Relaxed point defects in Bi14S5O34 (C2)

Each is one defect in a periodic cell, named by the atoms that it adds and removes. Nearby atoms may have rearranged, and its site needn't be the most stable one. Unless it was free, the lattice is the bulk crystal's, which may come from another functional.

Pb in place of one Bi atom (Bi27O68PbS10, charge -1), loosely relaxed in r2SCAN+rVV10:
106
Lattice="0 11.1902 0 10.8993 -2.7975 -0.0299 -3.5315 2.7975 -12.8782" pbc="T T T"
O 6.15 7.761 -12.766
O 3.508 1.766 -12.414
O 3.361 4.145 -12.343
O 3.264 7.221 -12.299
O 3.623 9.584 -12.306
O -2.627 11.811 -12.344
O -2.966 4.91 -12.077
Bi -1.491 8.394 -12.107
Bi -1.539 2.775 -11.927
S 3.405 2.928 -11.466
S 3.353 8.419 -11.398
Bi 0.983 5.554 -11.192
Bi 1.008 11.154 -11.148
O -0.606 6.937 -10.857
O 2.038 8.63 -10.764
O 2.134 2.83 -10.73
O 7.899 5.975 -10.715
O 4.568 2.969 -10.578
O -0.546 9.823 -10.583
O -0.541 12.53 -10.62
O -0.474 4.172 -10.538
O 4.41 8.247 -10.405
O 8.077 0.186 -10.307
Pb 5.788 0.013 -10.194
Bi 5.839 5.734 -10.196
Bi -2.379 10.969 -9.567
Bi -2.522 5.16 -9.528
O 3.579 5.397 -8.856
O 6.532 4.317 -8.789
O 1.17 5.665 -8.796
O 6.47 7.057 -8.707
O 3.552 10.725 -8.68
O 1.185 11.223 -8.749
O 6.415 1.475 -8.643
Bi 0.029 2.671 -8.626
Bi 0.001 8.294 -8.611
O 6.517 9.828 -8.645
S 2.464 5.837 -8.014
O -1.54 9.727 -7.972
S 2.481 11.414 -7.969
O 2.72 1.67 -7.855
O -1.538 4.061 -7.903
O -1.503 6.897 -7.921
O -1.525 12.459 -7.92
Bi 5.247 2.971 -7.716
O 2.567 7.267 -7.669
Bi 5.26 8.459 -7.64
Bi 7.778 -0.482 -6.905
Bi 7.85 5.165 -6.885
O 2.33 5.035 -6.803
O 2.233 10.862 -6.629
O 6.975 3.12 -6.483
O 0.353 8.733 -6.46
O 0.34 3.029 -6.417
O 7.007 8.594 -6.417
O 5.127 5.305 -6.194
Bi -0.531 5.115 -6.105
O 5.025 10.607 -6.134
Bi -0.546 10.828 -6.079
Bi 2.122 2.921 -5.252
Bi 2.128 8.645 -5.291
O 4.73 1.612 -5.204
O 8.832 1.328 -4.99
O 8.887 4.101 -5.002
O 8.87 6.914 -4.976
O 4.619 7.31 -4.97
O 8.895 -1.503 -4.949
S 4.868 0.182 -4.899
S 4.871 5.867 -4.865
O 0.949 1.443 -4.265
Bi 7.31 2.728 -4.296
O 0.993 7.096 -4.318
O 0.873 4.295 -4.166
O 3.776 5.177 -4.171
Bi 7.342 8.314 -4.244
O 3.756 -0.32 -4.08
O 6.154 0.003 -4.112
O 6.146 5.672 -4.052
O 0.807 9.898 -4.124
Bi 9.846 5.339 -3.481
Bi 9.719 -0.225 -3.346
Bi 1.562 0.15 -2.755
Bi 1.599 5.743 -2.838
O 3.012 2.59 -2.626
O 2.896 8.348 -2.358
O 7.934 -1.327 -2.344
O 7.964 1.394 -2.329
O 7.922 4.24 -2.323
O -0.46 6.052 -2.29
O 8.108 6.983 -2.172
O -0.455 0.538 -2.137
O 5.328 8.441 -2.123
O 5.372 2.63 -2.036
Bi 6.421 0.043 -1.729
Bi 6.49 5.665 -1.66
S 3.996 2.877 -1.578
S 4.027 8.476 -1.433
O 3.881 4.261 -1.069
Bi 8.907 2.811 -0.913
O 10.06 0.678 -0.786
Bi 8.922 8.417 -0.779
O 3.94 9.722 -0.624
S 10.583 6.069 -0.465
O 3.716 1.948 -0.41
S 0.659 3.157 -0.37
O 3.996 7.335 -0.443

Pb in place of one Bi atom (Bi27O68PbS10, charge +1, atomic moments summing to 1.4 μB), loosely relaxed in r2SCAN+rVV10:
106
Lattice="0 11.1902 0 10.8993 -2.7975 -0.0299 -3.5315 2.7975 -12.8782" pbc="T T T"
O 3.514 4.082 -12.393
O 3.582 9.584 -12.398
O 3.343 1.696 -12.29
O 3.286 7.21 -12.3
O -2.435 5.972 -12.184
O -2.425 11.633 -12.172
Bi -1.25 8.42 -11.954
Bi -1.217 2.835 -11.944
S 3.467 2.919 -11.44
S 3.46 8.427 -11.449
Bi 1.168 5.564 -11.07
Bi 1.159 11.118 -11.065
O -0.354 7.01 -10.669
O -2.92 8.791 -10.69
O 4.686 2.888 -10.625
O 2.259 3.061 -10.611
O -2.805 3.201 -10.625
O 4.661 8.306 -10.616
O 2.249 8.634 -10.635
O -0.342 12.582 -10.65
O -0.364 4.212 -10.501
O -0.419 9.809 -10.517
Pb 5.859 0.026 -10.35
Bi 5.928 5.649 -10.236
Bi -2.412 5.191 -9.505
Bi -2.364 10.922 -9.465
O 6.594 4.252 -8.825
O 3.678 5.527 -8.785
O 6.644 9.806 -8.816
O 6.556 1.399 -8.723
O 1.251 5.642 -8.732
O 6.517 7.007 -8.747
O 3.668 11.004 -8.713
O 1.245 11.207 -8.727
Bi 0.147 2.67 -8.542
Bi 0.111 8.264 -8.526
O -1.484 4.046 -7.912
S 2.533 5.833 -7.924
O -1.445 6.889 -7.894
O -1.499 9.673 -7.913
S 2.52 11.394 -7.902
O -1.452 12.482 -7.943
Bi 5.316 2.831 -7.789
Bi 5.295 8.49 -7.791
O 2.566 1.633 -7.534
O 2.545 7.247 -7.5
Bi 7.804 -0.455 -7.018
Bi 7.861 5.14 -6.934
O 2.422 4.948 -6.776
O 2.35 10.571 -6.71
O 7.078 3.006 -6.599
O 7.065 8.573 -6.599
O 0.344 3.062 -6.358
O 0.326 8.666 -6.345
Bi -0.524 5.14 -6.049
Bi -0.519 10.749 -6.028
O 5.047 4.737 -5.903
O 5.049 10.352 -5.914
O 4.755 1.525 -5.473
O 4.738 7.102 -5.473
Bi 2.103 2.909 -5.169
Bi 2.097 8.509 -5.167
O 8.818 -1.487 -5.01
O 8.797 1.323 -5.015
O 8.813 4.122 -5.006
O 8.799 6.903 -5.016
S 4.835 0.176 -4.885
S 4.83 5.757 -4.884
Bi 7.227 2.71 -4.406
Bi 7.23 8.307 -4.415
O 0.85 1.449 -4.239
O 0.849 7.047 -4.24
O 0.783 4.263 -4.129
O 0.772 9.864 -4.115
O 3.684 -0.123 -4.032
O 6.096 0.165 -4.027
O 3.685 5.453 -4.019
O 6.1 5.754 -4.033
Bi 9.669 -0.247 -3.492
Bi 9.682 5.352 -3.48
Bi 1.389 0.11 -2.719
Bi 1.387 5.697 -2.733
O 10.194 3.166 -2.43
O 10.2 8.782 -2.405
O 7.728 -1.254 -2.343
O 7.89 1.474 -2.286
O 2.689 2.653 -2.31
O 7.75 4.336 -2.346
O 7.895 7.059 -2.29
O 5.125 8.113 -2.255
O 2.688 8.252 -2.291
O 5.129 2.6 -2.238
Bi 6.27 0.214 -1.724
Bi 6.27 5.796 -1.738
S 3.889 2.876 -1.488
S 3.904 8.428 -1.485
Bi 8.659 2.99 -0.972
O 3.908 4.252 -0.953
Bi 8.645 8.59 -0.969
O 3.984 9.795 -0.94
O 9.914 -0.404 -0.494
O 9.983 5.14 -0.485
O 3.857 1.932 -0.304
O 3.859 7.476 -0.304
S 10.768 0.761 -0.117
S 10.778 6.357 -0.136

Pb in place of one Bi atom (Bi27O68PbS10, atomic moments summing to 0.7 μB), relaxed in r2SCAN+rVV10:
106
Lattice="0 11.1902 0 10.8993 -2.7975 -0.0299 -3.5315 2.7975 -12.8782" pbc="T T T"
O 3.398 4.022 -12.486
O -2.453 11.682 -12.474
O 3.446 1.639 -12.379
O 6.4 7.506 -12.446
O 3.687 9.47 -12.403
O 3.285 7.131 -12.099
Bi -1.34 2.777 -11.995
O 7.531 4.115 -11.989
Bi -1.461 8.391 -11.947
S 3.425 2.858 -11.518
S 3.413 8.416 -11.363
Bi 1.078 5.534 -11.186
Bi 1.086 11.138 -11.144
O -0.467 6.944 -10.783
O 2.173 2.896 -10.748
O 4.612 2.937 -10.67
O 2.126 8.744 -10.715
O -0.466 12.549 -10.668
O -2.872 3.166 -10.625
O -0.439 4.185 -10.586
O -0.46 9.831 -10.548
O 4.505 8.359 -10.391
O -2.789 8.846 -10.364
Bi 6.016 5.648 -10.25
Pb 5.792 11.21 -10.322
Bi -2.487 5.195 -9.558
Bi -2.367 10.938 -9.464
O 6.521 1.435 -8.751
O 6.603 4.253 -8.785
O 1.284 5.518 -8.8
O 6.593 9.844 -8.769
O 1.308 11.18 -8.766
O 3.71 5.32 -8.667
O 6.493 7.017 -8.689
Bi 0.099 2.721 -8.605
Bi 0.071 8.301 -8.609
O 3.735 11.035 -8.536
O -1.519 4.097 -7.957
S 2.53 5.834 -7.976
O -1.472 6.914 -7.931
O -1.476 9.729 -7.909
S 2.512 11.491 -7.886
O -1.453 12.52 -7.909
Bi 5.306 2.85 -7.757
O 2.579 7.3 -7.825
Bi 5.272 8.488 -7.759
O 2.524 1.767 -7.688
Bi 7.796 -0.449 -6.997
Bi 7.847 5.148 -6.95
O 2.317 5.217 -6.663
O 7.087 3.012 -6.572
O 7.06 8.612 -6.557
O 2.27 10.829 -6.602
O 0.357 3.146 -6.422
O 0.397 8.695 -6.443
Bi -0.523 5.207 -6.102
Bi -0.472 10.767 -6.045
O 5.019 4.65 -5.831
O 4.886 10.156 -5.716
O 4.703 1.389 -5.582
O 4.755 7.036 -5.476
Bi 2.109 2.994 -5.226
Bi 2.126 8.503 -5.224
O 8.83 -1.448 -5.029
O 8.837 1.358 -5.007
O 8.847 4.134 -4.963
O 8.847 6.911 -5.016
S 4.83 0.127 -4.841
S 4.86 5.715 -4.845
Bi 7.252 2.744 -4.372
Bi 7.291 8.297 -4.397
O 0.875 1.51 -4.289
O 0.773 4.316 -4.151
O 0.873 7.081 -4.243
O 0.887 9.901 -4.184
O 6.18 0.189 -4.124
O 6.149 5.727 -4.027
O 3.742 5.438 -3.939
O 3.797 -0.013 -3.809
Bi 9.69 -0.193 -3.542
Bi 9.711 5.367 -3.419
Bi 1.423 0.175 -2.767
Bi 1.472 5.711 -2.731
O 2.787 2.701 -2.483
O -0.695 11.406 -2.541
O 7.892 1.441 -2.384
O 7.849 -1.241 -2.319
O 7.867 4.323 -2.258
O 2.769 8.303 -2.346
O 5.206 2.599 -2.183
O -0.569 6.13 -2.213
O 7.951 7.053 -2.243
O 5.202 8.207 -2.223
Bi 6.285 0.152 -1.798
Bi 6.377 5.76 -1.684
S 3.903 2.884 -1.548
S 3.947 8.422 -1.477
O 3.908 4.233 -0.955
Bi 8.831 8.602 -0.983
Bi 8.748 2.774 -0.916
O 3.989 9.738 -0.796
S -0.074 3.537 -0.553
O 10.708 -0.804 -0.488
O 3.738 1.901 -0.401
O 3.877 7.375 -0.387
S 10.57 5.931 -0.15

One Bi vacancy (Bi27O68S10, net moment 1 μB), relaxed in r2SCAN+rVV10:
105
Lattice="0 11.1902 0 10.8993 25.1779 -0.0299 -3.5315 -13.9877 -12.8782" pbc="T T T"
S -3.463 -11.545 -12.664
O 3.558 3.902 -12.458
O 6.633 20.651 -12.499
O 3.326 9.613 -12.382
O 3.673 7.244 -12.167
Bi -1.479 -8.466 -12.032
O 3.303 12.735 -12.002
O 7.556 14.991 -11.964
O 7.239 12.579 -11.588
S 3.401 2.879 -11.351
S 3.381 8.477 -11.388
Bi 0.863 -0.243 -11.261
Bi 0.985 5.687 -11.187
O -0.573 1.289 -10.767
O 2.03 8.368 -10.781
O -0.512 4.199 -10.727
O -2.919 -7.879 -10.64
O 2.16 3.195 -10.633
O 4.58 14.12 -10.46
O -0.546 -4.355 -10.396
O 4.419 8.754 -10.389
O -0.583 -1.394 -10.299
Bi 5.962 16.863 -10.19
Bi 5.545 11.404 -10.064
Bi -2.215 -5.746 -9.603
Bi -2.249 -0.132 -9.435
O 1.39 0.273 -8.9
O 3.652 6.103 -8.877
O 1.299 5.477 -8.823
Bi 0.029 -2.889 -8.726
O 6.553 12.643 -8.73
O 6.59 15.513 -8.727
O 6.516 18.248 -8.731
O 6.372 21.179 -8.725
Bi 0.168 2.818 -8.645
O 3.773 11.867 -8.591
O -1.624 -4.131 -7.973
O -1.423 1.435 -7.983
O -1.355 4.251 -8.032
S 2.596 5.535 -8.024
O 2.786 9.734 -7.953
S 2.569 11.174 -8.015
O -1.522 -1.418 -7.821
Bi 5.363 14.096 -7.663
Bi 5.28 19.586 -7.705
O 2.901 4.152 -7.618
O 2.314 6.389 -6.856
Bi 7.901 16.42 -6.884
Bi 7.752 22.007 -6.931
O 2.265 11.758 -6.696
O 0.444 3.152 -6.478
O 7.125 14.345 -6.494
O 7.06 19.873 -6.531
O 0.41 8.821 -6.353
O 5.203 16.43 -6.25
Bi -0.467 -0.408 -6.056
Bi -0.37 5.225 -6.047
O 4.839 10.382 -5.897
O 5.017 12.729 -5.332
Bi 2.145 2.82 -5.202
Bi 2.087 8.554 -5.117
O 4.78 18.519 -5.121
O 8.857 21.07 -4.953
O 8.97 29.422 -4.971
S 4.919 17.063 -4.948
O 8.882 23.835 -4.89
O 8.791 26.664 -4.903
S 4.879 11.349 -4.804
Bi 7.36 19.607 -4.365
O 1.009 4.398 -4.346
O 3.76 16.462 -4.28
Bi 7.292 25.221 -4.28
O 0.844 1.568 -4.106
O 0.839 7.13 -4.137
O 0.86 9.968 -4.058
O 6.154 16.823 -4.086
O 6.158 22.259 -4.007
O 3.726 11.226 -3.909
Bi 9.684 22.364 -3.44
Bi 9.683 27.875 -3.335
Bi 1.538 5.691 -2.78
Bi 1.416 11.382 -2.601
O 2.92 8.369 -2.471
O 2.804 14.017 -2.489
O -0.451 5.193 -2.301
O 7.927 18.174 -2.288
O 10.231 25.484 -2.276
O 7.726 26.639 -2.266
O 5.172 13.495 -2.155
O 8.078 21.016 -2.204
O 7.955 23.746 -2.217
O 5.346 19.442 -2.14
Bi 6.29 16.965 -1.695
Bi 6.438 22.373 -1.669
S 3.913 13.944 -1.518
S 4.011 19.55 -1.484
O 4.114 15.262 -0.859
Bi 8.711 25.331 -0.85
Bi 8.952 30.668 -0.948
O 0.195 7.464 -0.77
O 3.978 9.576 -0.631
O 3.864 18.364 -0.574
O 9.606 27.729 -0.515
O 3.54 12.962 -0.433
S 0.52 8.806 -0.119

One interstitial H atom (Bi28HO68S10, charge +1), loosely relaxed in r2SCAN+rVV10:
107
Lattice="0 11.1902 0 10.8993 -2.7975 -0.0299 -3.5315 2.7975 -12.8782" pbc="T T T"
S 7.267 9.005 -12.673
O 3.443 1.643 -12.469
O 3.429 7.279 -12.449
O 3.453 4.033 -12.263
O -2.526 5.623 -12.243
O 3.347 9.66 -12.195
Bi -1.221 2.935 -12.114
O -2.585 10.786 -12.03
Bi -1.461 8.556 -11.891
H 7.628 1.481 -11.625
S 3.419 2.77 -11.468
S 3.379 8.383 -11.425
O 7.68 0.58 -11.2
Bi 1.034 5.758 -11.163
Bi 0.992 11.32 -11.195
O 2.143 2.684 -10.735
O 2.113 8.222 -10.679
O -0.618 12.652 -10.69
O 4.58 2.677 -10.576
O -0.495 4.299 -10.599
O -0.546 7.043 -10.56
O 4.545 8.321 -10.541
O -0.443 9.864 -10.523
O 8.066 5.827 -10.34
Bi 5.726 0.056 -10.184
Bi 5.935 5.662 -10.158
Bi -2.269 5.59 -9.425
Bi -2.392 10.907 -9.442
O 3.664 5.446 -8.88
O 6.559 4.246 -8.764
O 1.251 5.709 -8.836
O 6.599 9.871 -8.85
O 3.633 10.942 -8.816
O 1.231 11.289 -8.843
O 6.489 1.401 -8.746
O 6.453 7.041 -8.665
Bi 0.103 2.762 -8.556
Bi 0.141 8.372 -8.521
S 2.537 5.814 -8.02
S 2.493 11.382 -7.997
O -1.448 4.181 -7.94
O -1.43 6.962 -7.873
O -1.456 9.724 -7.851
O -1.456 12.574 -7.929
Bi 5.315 2.853 -7.701
Bi 5.269 8.542 -7.721
O 2.631 1.593 -7.577
O 2.63 7.211 -7.558
Bi 7.89 -0.399 -6.861
O 2.372 4.908 -6.89
O 2.284 10.508 -6.851
Bi 7.896 5.183 -6.773
O 7.096 3.031 -6.552
O 7.057 8.689 -6.571
O 0.348 3.06 -6.37
O 0.33 8.618 -6.315
O 5.066 4.896 -6.014
Bi -0.464 5.169 -5.987
O 5 10.511 -6.011
Bi -0.479 10.742 -5.965
O 4.807 7.214 -5.396
O 4.791 1.622 -5.325
Bi 2.131 2.894 -5.209
Bi 2.107 8.447 -5.142
O 8.848 -1.46 -4.989
O 8.851 1.328 -4.99
O 8.865 4.128 -4.959
O 8.809 6.918 -4.985
S 4.861 0.22 -4.873
S 4.872 5.824 -4.905
Bi 7.266 8.328 -4.358
Bi 7.291 2.709 -4.322
O 0.924 1.438 -4.229
O 0.894 7.007 -4.161
O 6.146 0.092 -4.062
O 0.833 4.257 -4.147
O 3.719 5.484 -4.071
O 6.139 5.731 -4.057
O 0.838 9.854 -4.115
O 3.73 -0.131 -4.011
Bi 9.747 -0.253 -3.389
Bi 9.756 5.317 -3.316
Bi 1.467 0.077 -2.716
Bi 1.435 5.598 -2.656
O 10.242 3.15 -2.395
O 7.825 4.306 -2.352
O -0.641 11.541 -2.434
O 7.822 -1.314 -2.349
O 7.92 1.474 -2.257
O 2.794 2.708 -2.317
O 2.719 8.387 -2.302
O 5.227 2.773 -2.199
O 7.896 7.073 -2.233
O 5.155 8.295 -2.197
Bi 6.366 0.147 -1.716
Bi 6.343 5.732 -1.717
S 3.966 2.789 -1.443
S 3.902 8.418 -1.441
Bi 8.792 8.564 -0.963
Bi 8.762 2.97 -0.883
O 9.795 -0.178 -0.746
O 9.833 5.369 -0.714
O 3.912 4.005 -0.573
O 3.937 9.683 -0.629
O 3.998 1.613 -0.494
S 0.074 3.595 -0.367
O 3.85 7.302 -0.428

One interstitial H atom (Bi28HO68S10, charge -1), loosely relaxed in r2SCAN+rVV10:
107
Lattice="0 11.1902 0 10.8993 -2.7975 -0.0299 -3.5315 2.7975 -12.8782" pbc="T T T"
S 6.851 3.255 -12.554
O 3.716 3.829 -12.402
O 3.504 9.506 -12.383
O 3.496 7.113 -12.321
O 6.412 1.768 -12.227
O -2.459 6.039 -12.231
Bi -1.499 8.166 -12.091
O -2.627 11.873 -12.135
O 3.214 1.536 -11.873
Bi -1.325 2.73 -11.946
S 3.5 8.322 -11.454
S 3.409 2.875 -11.279
Bi 1.078 10.989 -11.171
Bi 1.114 5.577 -11.118
O 2.249 8.366 -10.669
O -0.303 12.546 -10.708
O 2.157 3.319 -10.633
O -0.5 6.883 -10.552
O 4.691 8.35 -10.602
O -2.894 8.762 -10.591
O -0.417 4.204 -10.529
O -0.481 9.743 -10.508
O -2.747 3.068 -10.414
Bi 6.032 0.11 -10.266
O 4.516 2.877 -10.32
Bi 5.936 5.552 -10.298
Bi -2.363 10.817 -9.567
Bi -2.242 5.334 -9.54
O 6.593 4.243 -8.816
O 1.3 5.627 -8.789
O 3.731 5.571 -8.792
O 6.521 6.997 -8.777
O 6.605 9.85 -8.788
O 1.324 11.134 -8.795
O 6.495 1.408 -8.706
O 3.747 10.93 -8.699
Bi 0.148 2.676 -8.577
Bi 0.108 8.292 -8.624
S 2.575 11.43 -7.981
O -1.419 4.101 -7.922
S 2.56 5.807 -7.948
O -1.44 6.902 -7.936
O -1.49 9.672 -7.933
O -1.435 12.488 -7.944
O 2.632 1.705 -7.8
Bi 5.285 2.875 -7.757
Bi 5.326 8.446 -7.792
O 2.53 7.197 -7.457
Bi 7.867 -0.458 -6.976
Bi 7.85 5.133 -6.954
O 2.453 4.861 -6.847
O 2.385 10.789 -6.678
O 7.073 3.012 -6.596
O 7.09 8.601 -6.584
O 0.38 3.015 -6.383
O 0.392 8.76 -6.411
Bi -0.518 10.772 -6.082
O 5.078 4.821 -5.964
Bi -0.451 5.129 -6.043
O 5.029 10.205 -5.75
O 4.788 1.425 -5.594
O 4.736 7.147 -5.4
Bi 2.104 2.811 -5.155
Bi 2.141 8.607 -5.205
O 8.856 4.138 -5.104
O 8.794 6.951 -5.053
O 8.854 1.327 -5.04
O 8.821 -1.442 -4.939
S 4.862 0.155 -4.854
S 4.869 5.777 -4.884
Bi 7.327 2.722 -4.396
O 0.965 7.058 -4.36
Bi 7.255 8.34 -4.379
O 0.813 1.454 -4.159
O 0.893 4.267 -4.179
O 6.163 5.75 -4.072
O 0.762 9.9 -4.112
O 6.139 0.226 -4.025
O 3.761 5.402 -4.006
O 3.725 -0.013 -3.949
Bi 9.715 5.363 -3.523
Bi 9.701 -0.232 -3.37
Bi 1.409 5.747 -2.774
O -0.723 5.908 -2.756
Bi 1.381 0.066 -2.626
O 7.887 4.336 -2.398
O 2.747 8.307 -2.425
O 7.943 1.514 -2.286
O 5.163 2.627 -2.266
O 2.729 2.698 -2.309
O 7.967 7.063 -2.308
O 10.239 -2.209 -2.192
O 7.798 -1.189 -2.246
O 5.165 8.098 -2.209
Bi 6.396 5.734 -1.773
Bi 6.339 0.282 -1.702
S 3.929 2.823 -1.477
S 3.9 8.408 -1.517
Bi 9.017 2.977 -1.034
O 10.268 5.211 -0.966
O 3.974 9.743 -0.889
O 3.978 4.135 -0.79
Bi 8.655 8.549 -0.814
S -0.052 9.368 -0.476
O 3.913 1.771 -0.392
H 0.256 5.482 -0.386
O 3.725 7.401 -0.405

One interstitial H atom (Bi28HO68S10, atomic moments summing to 0.7 μB), loosely relaxed in r2SCAN+rVV10:
107
Lattice="0 11.1902 0 10.8993 -2.7975 -0.0299 -3.5315 2.7975 -12.8782" pbc="T T T"
O 6.37 2.211 -12.825
H 7.069 5.019 -12.784
O 3.467 1.753 -12.397
O 3.448 9.707 -12.393
O -2.276 5.896 -12.252
O 3.272 7.327 -12.298
Bi -1.41 2.781 -12.06
O 3.545 4.129 -12.127
O -3.009 10.547 -11.998
Bi -1.721 8.394 -11.918
S 3.409 2.856 -11.359
S 3.339 8.55 -11.445
Bi 0.958 5.667 -11.179
Bi 0.958 11.106 -11.156
O 7.932 0.425 -10.73
O 2.091 2.812 -10.714
O 2.064 8.691 -10.706
O -0.65 12.493 -10.744
O -0.498 4.234 -10.556
O -0.589 6.994 -10.562
O 4.492 8.485 -10.544
O -0.58 9.806 -10.5
O 4.508 2.697 -10.402
Bi 5.869 0.198 -10.215
O 7.983 5.787 -10.216
Bi 5.845 5.674 -10.051
Bi -2.311 5.384 -9.527
Bi -2.423 10.92 -9.481
O 3.575 11.151 -8.996
O 3.593 5.243 -8.757
O 1.214 5.702 -8.799
O 6.535 9.95 -8.81
O 1.16 11.274 -8.799
O 6.498 1.484 -8.69
Bi 0.065 2.721 -8.56
O 6.432 4.273 -8.624
O 6.323 7.111 -8.605
Bi 0.018 8.311 -8.607
S 2.501 5.869 -8.006
S 2.483 11.393 -8.047
O -1.48 4.153 -7.944
O -1.523 6.906 -7.882
O -1.551 9.71 -7.873
O -1.499 12.531 -7.928
O 2.717 7.312 -7.814
Bi 5.187 8.672 -7.71
Bi 5.242 2.83 -7.603
O 2.528 1.568 -7.493
O 2.455 10.396 -6.988
Bi 7.837 -0.361 -6.902
Bi 7.819 5.146 -6.826
O 2.261 5.228 -6.71
O 6.932 8.805 -6.5
O 6.997 3.012 -6.411
O 0.362 3.158 -6.403
O 0.3 8.653 -6.385
O 5.144 -0.118 -6.236
O 4.98 4.961 -6.081
Bi -0.534 10.735 -6.076
Bi -0.494 5.238 -6.011
O 4.752 7.235 -5.312
Bi 2.127 3.062 -5.192
Bi 2.099 8.52 -5.246
O 8.854 -1.439 -4.995
O 8.841 4.148 -4.96
O 8.766 6.973 -5.037
S 4.868 0.361 -4.871
O 8.877 1.349 -4.928
O 4.661 1.819 -4.905
S 4.825 5.819 -4.912
O 3.729 -0.33 -4.259
O 0.96 1.536 -4.255
O 0.897 7.057 -4.273
Bi 7.249 8.382 -4.32
Bi 7.328 2.739 -4.238
O 0.865 9.919 -4.176
O 0.776 4.337 -4.081
O 3.69 5.424 -4.071
O 6.102 5.661 -4.095
O 6.115 0.09 -4.047
Bi 9.763 -0.246 -3.456
Bi 9.663 5.427 -3.355
Bi 1.552 0.146 -2.807
Bi 1.467 5.815 -2.713
O 2.945 8.252 -2.592
O 2.899 2.819 -2.386
O 7.873 4.353 -2.372
O 7.891 7.024 -2.354
O -0.544 11.571 -2.351
O 7.878 -1.343 -2.327
O -0.591 6.211 -2.255
O 5.32 3.046 -2.11
O 8.163 1.381 -2.05
O 5.311 8.151 -2.049
Bi 6.309 5.67 -1.764
Bi 6.502 0.104 -1.598
S 3.957 8.457 -1.551
S 4.009 2.959 -1.438
O 3.928 9.834 -1.01
Bi 8.84 8.341 -0.944
Bi 8.879 2.971 -0.773
O 9.989 6.22 -0.772
O 3.839 4.158 -0.571
O 4.029 1.773 -0.507
S 0.37 2.515 -0.446
O 3.652 7.52 -0.399
S 0.599 8.732 -0.35
